Relaxed structures: Im-3m Ta(100) on Pm-3m BaZrO3(100)

8 cells of Ta(100) on 5 of BaZrO3(100), with [011] along [012]; the film is strained by +0.7% and +0.7% in the plane and −0.9% along its normal. The learned potential PET-MAD placed the film on the substrate, for up to three pairs of terminations. DFT then relaxed up to 6 Å on each side of the interface, with the rest of the substrate held and the rest of the film rigid, and the same atoms of each slab alone.

The interface (Ba25O75Ta56Zr25), relaxed in r2SCAN+rVV10:
181
Lattice="4.1947 8.3894 0 -8.3894 4.1947 0 0 0 44.8" pbc="T T F"
O -2.106 2.092 7.104
O -6.301 6.287 7.104
O -2.106 6.287 7.104
O 2.089 6.287 7.104
O -2.106 10.481 7.104
Ba -8.383 4.197 7.254
Ba -4.188 4.197 7.254
Ba 0.007 4.197 7.254
Ba -4.188 8.392 7.254
Ba 0.007 8.392 7.254
Zr -2.097 2.097 9.146
Zr -6.291 6.291 9.146
Zr -2.097 6.291 9.146
Zr 2.098 6.291 9.146
Zr -2.097 10.486 9.146
O -0.001 2.091 9.171
O -6.294 4.192 9.171
O -2.1 4.192 9.171
O 2.095 4.192 9.171
O -4.196 6.285 9.171
O -0.001 6.285 9.171
O -2.1 8.387 9.171
O 2.095 8.387 9.171
O -4.196 10.48 9.171
O -0.001 10.48 9.171
Ba 0 -0.001 11.319
O -2.098 2.096 11.296
Ba -4.195 4.194 11.319
Ba 0 4.194 11.319
O -6.293 6.29 11.296
O -2.098 6.29 11.296
O 2.097 6.29 11.296
Ba -4.194 8.389 11.319
Ba 0 8.389 11.319
O -2.098 10.485 11.296
O -4.195 2.097 13.386
Zr -2.097 2.097 13.386
O 0 2.097 13.386
O -6.292 4.195 13.386
O -2.097 4.195 13.386
O 2.097 4.195 13.386
Zr -6.292 6.292 13.386
O -4.195 6.292 13.386
Zr -2.097 6.292 13.386
O 0 6.292 13.386
Zr 2.097 6.292 13.386
O -2.097 8.389 13.386
O 2.097 8.389 13.386
O -4.195 10.487 13.386
Zr -2.097 10.487 13.386
Ba 0 0 15.483
O -2.097 2.097 15.483
Ba -4.195 4.195 15.483
Ba 0 4.195 15.483
O -6.292 6.292 15.483
O -2.097 6.292 15.483
O 2.097 6.292 15.483
Ba -4.195 8.389 15.483
Ba 0 8.389 15.483
O -2.097 10.487 15.483
O -4.195 2.097 17.58
Zr -2.097 2.097 17.58
O 0 2.097 17.58
O -6.292 4.195 17.58
O -2.097 4.195 17.58
O 2.097 4.195 17.58
Zr -6.292 6.292 17.58
O -4.195 6.292 17.58
Zr -2.097 6.292 17.58
O 0 6.292 17.58
Zr 2.097 6.292 17.58
O -2.097 8.389 17.58
O 2.097 8.389 17.58
O -4.195 10.487 17.58
Zr -2.097 10.487 17.58
Ba 0 0 19.678
O -2.097 2.097 19.678
Ba -4.195 4.195 19.678
Ba 0 4.195 19.678
O -6.292 6.292 19.678
O -2.097 6.292 19.678
O 2.097 6.292 19.678
Ba -4.195 8.389 19.678
Ba 0 8.389 19.678
O -2.097 10.487 19.678
O -4.178 2.114 21.714
O -0.017 6.276 21.713
O -2.114 8.407 21.713
O 2.113 8.373 21.714
Zr -2.101 2.079 21.768
O 0 2.132 21.751
O -6.327 4.196 21.751
Zr -6.292 6.292 21.794
O -4.195 6.258 21.751
Zr -2.094 6.311 21.768
Zr 2.079 6.296 21.768
O -6.258 8.389 21.751
Zr -2.079 10.483 21.768
O -2.097 4.195 21.87
O -4.195 10.487 21.87
Ba -0.016 0.014 23.784
Ba -4.208 4.179 23.785
Ba 0.014 4.211 23.785
Ba -4.179 8.376 23.785
O -2.067 1.849 23.869
O -6.292 6.292 23.927
O 1.847 6.262 23.869
O -2.128 6.542 23.868
O -1.848 10.518 23.868
Ba 0 8.39 24.009
O -2.097 4.196 25.292
O -4.195 10.488 25.292
Zr -1.992 2.234 25.91
Zr -2.202 6.157 25.909
Zr 2.233 6.189 25.91
Zr -2.234 10.593 25.909
O -4.164 2.25 26.038
O -0.032 6.144 26.038
O -2.249 8.422 26.038
O 2.247 8.359 26.038
O 0.05 2.669 26.115
O -6.864 4.246 26.115
O -4.245 5.723 26.114
Zr -6.292 6.293 26.132
O -5.723 8.34 26.114
Ta -3.745 2.147 28.069
Ta 0.071 3.265 28.126
Ta -7.459 4.267 28.127
Ta -4.265 5.129 28.127
Ta -0.452 6.247 28.07
Ta 2.145 7.939 28.071
Ta -5.127 8.32 28.126
Ta -2.145 8.842 28.069
Ta -2.097 4.197 29.562
Ta -6.291 6.294 29.634
Ta -4.194 10.488 29.562
Ta -1.113 1.285 29.739
Ta -5.476 3.084 29.74
Ta 1.283 5.311 29.738
Ta -3.081 7.109 29.739
Ta 0.001 8.392 29.791
Ta 0.023 3.189 31.337
Ta -7.38 4.219 31.337
Ta -4.215 5.206 31.337
Ta -5.202 8.371 31.337
Ta -3.195 2.137 31.363
Ta -0.998 6.258 31.363
Ta 2.136 7.393 31.363
Ta -2.133 9.391 31.363
Ta -1.048 1.052 32.955
Ta -5.242 3.149 32.955
Ta -2.096 4.198 32.955
Ta 1.05 5.246 32.955
Ta -6.291 6.295 32.955
Ta -3.145 7.344 32.955
Ta 0.001 8.392 32.955
Ta -4.194 10.49 32.955
Ta -3.145 2.1 34.615
Ta 0.001 3.149 34.615
Ta -7.339 4.198 34.615
Ta -4.193 5.246 34.615
Ta -1.047 6.295 34.615
Ta 2.099 7.344 34.615
Ta -5.242 8.392 34.615
Ta -2.096 9.441 34.615
Ta -1.051 1.051 36.275
Ta -5.245 3.148 36.275
Ta -2.099 4.197 36.275
Ta 1.047 5.246 36.275
Ta -6.294 6.294 36.275
Ta -3.148 7.343 36.275
Ta -0.002 8.392 36.275
Ta -4.197 10.489 36.275
Ta -3.15 2.1 37.697
Ta -0.004 3.149 37.697
Ta -7.345 4.198 37.697
Ta -4.199 5.247 37.697
Ta -1.053 6.295 37.697
Ta 2.093 7.344 37.697
Ta -5.248 8.393 37.697
Ta -2.102 9.441 37.697

The strained slab of Im-3m Ta(100) alone (Ta56), relaxed in r2SCAN+rVV10:
56
Lattice="4.1947 8.3894 0 -8.3894 4.1947 0 0 0 23.04" pbc="T T F"
Ta -3.15 2.103 6.799
Ta -0.003 3.153 6.799
Ta -7.343 4.2 6.799
Ta -4.198 5.25 6.799
Ta -1.051 6.299 6.799
Ta 2.093 7.347 6.799
Ta -5.248 8.395 6.799
Ta -2.099 9.446 6.799
Ta -1.051 1.055 8.217
Ta -5.245 3.152 8.219
Ta -2.099 4.201 8.217
Ta 1.047 5.25 8.218
Ta -6.294 6.298 8.218
Ta -3.148 7.347 8.217
Ta -0.002 8.396 8.219
Ta -4.197 10.493 8.218
Ta -3.146 2.103 9.847
Ta -0.001 3.152 9.846
Ta -7.342 4.201 9.847
Ta -4.194 5.25 9.847
Ta -1.05 6.298 9.847
Ta 2.098 7.347 9.847
Ta -5.243 8.395 9.847
Ta -2.098 9.444 9.847
Ta -1.048 1.055 11.518
Ta -5.243 3.152 11.518
Ta -2.096 4.201 11.518
Ta 1.05 5.25 11.518
Ta -6.291 6.298 11.518
Ta -3.145 7.347 11.518
Ta 0.001 8.396 11.518
Ta -4.194 10.493 11.518
Ta -3.145 2.104 13.177
Ta 0.001 3.152 13.177
Ta -7.34 4.201 13.177
Ta -4.194 5.25 13.177
Ta -1.048 6.298 13.177
Ta 2.099 7.347 13.177
Ta -5.242 8.396 13.177
Ta -2.096 9.444 13.177
Ta -1.051 1.054 14.838
Ta -5.246 3.152 14.838
Ta -2.1 4.2 14.838
Ta 1.047 5.249 14.838
Ta -6.294 6.298 14.838
Ta -3.148 7.346 14.838
Ta -0.002 8.395 14.838
Ta -4.197 10.492 14.838
Ta -3.15 2.104 16.259
Ta -0.004 3.153 16.259
Ta -7.345 4.201 16.259
Ta -4.199 5.25 16.259
Ta -1.053 6.299 16.259
Ta 2.093 7.347 16.259
Ta -5.248 8.396 16.259
Ta -2.102 9.445 16.259

The interface (Ba25O75Ta56Zr25), relaxed in r2SCAN+rVV10:
181
Lattice="4.1947 8.3894 0 -8.3894 4.1947 0 0 0 44.8" pbc="T T F"
O 0.002 2.095 7.037
O -6.289 4.192 7.038
O -2.094 4.192 7.038
O -4.192 6.289 7.037
O 0.002 6.289 7.037
O -6.289 8.387 7.038
O -2.094 8.387 7.038
O 2.101 8.387 7.038
O -4.192 10.484 7.037
O 0.002 10.484 7.037
Zr -2.099 2.093 7.064
Zr -6.294 6.288 7.064
Zr -2.099 6.288 7.064
Zr 2.096 6.288 7.064
Zr -2.099 10.483 7.064
O -2.095 2.096 9.047
Ba -4.197 4.192 8.972
Ba -0.002 4.192 8.972
O -6.29 6.29 9.047
O -2.095 6.29 9.047
O 2.1 6.291 9.047
Ba -4.197 8.387 8.972
Ba -0.002 8.387 8.972
Ba 4.193 8.387 8.972
O -2.095 10.485 9.047
Zr -2.1 2.096 11.167
O 0.001 2.095 11.158
O -6.289 4.194 11.159
O -2.094 4.194 11.159
Zr -6.294 6.291 11.167
O -4.193 6.289 11.158
Zr -2.1 6.291 11.167
O 0.001 6.289 11.158
Zr 2.095 6.291 11.167
O -6.289 8.388 11.159
O -2.094 8.388 11.159
O 2.1 8.388 11.159
O -4.193 10.484 11.158
Zr -2.1 10.486 11.167
O 0.001 10.484 11.158
Ba 0 0 13.242
O -2.097 2.097 13.242
Ba -4.195 4.195 13.242
Ba 0 4.195 13.242
O -6.292 6.292 13.242
O -2.097 6.292 13.242
O 2.097 6.292 13.242
Ba -4.195 8.389 13.242
Ba 0 8.389 13.242
O -2.097 10.487 13.242
O -4.195 2.097 15.339
Zr -2.097 2.097 15.339
O 0 2.097 15.339
O -6.292 4.195 15.339
O -2.097 4.195 15.339
O 2.097 4.195 15.339
Zr -6.292 6.292 15.339
O -4.195 6.292 15.339
Zr -2.097 6.292 15.339
O 0 6.292 15.339
Zr 2.097 6.292 15.339
O -2.097 8.389 15.339
O 2.097 8.389 15.339
O -4.195 10.487 15.339
Zr -2.097 10.487 15.339
Ba 0 0 17.437
O -2.097 2.097 17.437
Ba -4.195 4.195 17.437
Ba 0 4.195 17.437
O -6.292 6.292 17.437
O -2.097 6.292 17.437
O 2.097 6.292 17.437
Ba -4.195 8.389 17.437
Ba 0 8.389 17.437
O -2.097 10.487 17.437
O -4.195 2.097 19.534
Zr -2.097 2.097 19.534
O 0 2.097 19.534
O -6.292 4.195 19.534
O -2.097 4.195 19.534
O 2.097 4.195 19.534
Zr -6.292 6.292 19.534
O -4.195 6.292 19.534
Zr -2.097 6.292 19.534
O 0 6.292 19.534
Zr 2.097 6.292 19.534
O -2.097 8.389 19.534
O 2.097 8.389 19.534
O -4.195 10.487 19.534
Zr -2.097 10.487 19.534
O -2.105 2.117 21.645
Ba -4.19 4.174 21.608
Ba -0.019 4.211 21.613
O -2.09 6.249 21.641
O -6.3 6.276 21.603
O 2.143 6.32 21.637
Ba -4.173 8.395 21.62
Ba -0.009 8.381 21.609
Ba 4.182 8.379 21.613
O -2.142 10.473 21.64
O 0.019 6.275 23.641
O -0.024 10.48 23.624
Zr -2.13 2.096 23.74
O -0.034 2.106 23.73
O -6.32 4.178 23.743
O 2.099 4.214 23.664
Zr -6.291 6.303 23.657
O -4.181 6.269 23.714
Zr 2.118 6.292 23.731
O -2.122 8.356 23.663
O 2.11 8.397 23.684
O -2.111 4.178 23.758
Zr -2.103 6.274 23.755
O -4.196 10.471 23.776
Zr -2.119 10.459 23.755
Ba -0.015 8.328 25.533
Ba -4.271 4.131 25.637
Ba 0.029 4.252 25.639
Ba -0.054 0.088 25.702
O -6.288 6.406 25.677
Ba -4.152 8.432 25.833
O -1.826 6.268 25.918
O 2.077 6.443 25.936
O -2.014 10.216 25.892
O -2.423 2.014 25.963
Ta -6.17 6.558 27.615
Ta -2.933 1.912 27.999
Ta -1.497 6.206 28.014
Ta 2.044 6.926 27.966
Ta -1.923 9.685 27.965
Ta -0.132 2.786 28.578
Ta -7.204 4.116 28.615
Ta -4.222 5.091 28.598
Ta -0.067 8.144 29.536
Ta 0.963 5.077 29.64
Ta -3.304 7.392 29.674
Ta -4.257 10.209 29.655
Ta -1.189 0.685 29.806
Ta -2.162 3.996 29.823
Ta -5.191 2.885 29.884
Ta -6.342 6.133 30.225
Ta 1.964 7.064 31.346
Ta -3.223 1.807 31.439
Ta -1.121 6.145 31.367
Ta -2.128 9.187 31.391
Ta -0.155 2.978 31.513
Ta -7.47 3.876 31.515
Ta -4.19 5.026 31.54
Ta -5.295 8.265 31.533
Ta -1.135 0.82 33.083
Ta -5.33 2.917 33.083
Ta -2.184 3.966 33.083
Ta 0.962 5.015 33.083
Ta -6.378 6.064 33.083
Ta -3.232 7.112 33.083
Ta -0.086 8.161 33.083
Ta -4.281 10.258 33.083
Ta -3.232 1.869 34.742
Ta -0.086 2.918 34.742
Ta -7.427 3.966 34.742
Ta -4.281 5.015 34.742
Ta -1.135 6.064 34.742
Ta 2.011 7.112 34.742
Ta -5.329 8.161 34.742
Ta -2.183 9.21 34.742
Ta -1.138 0.82 36.402
Ta -5.333 2.917 36.402
Ta -2.187 3.966 36.402
Ta 0.959 5.014 36.402
Ta -6.381 6.063 36.402
Ta -3.235 7.112 36.402
Ta -0.089 8.16 36.402
Ta -4.284 10.258 36.402
Ta -3.237 1.869 37.824
Ta -0.091 2.918 37.824
Ta -7.432 3.966 37.824
Ta -4.286 5.015 37.824
Ta -1.14 6.064 37.824
Ta 2.006 7.113 37.824
Ta -5.335 8.161 37.824
Ta -2.189 9.21 37.824
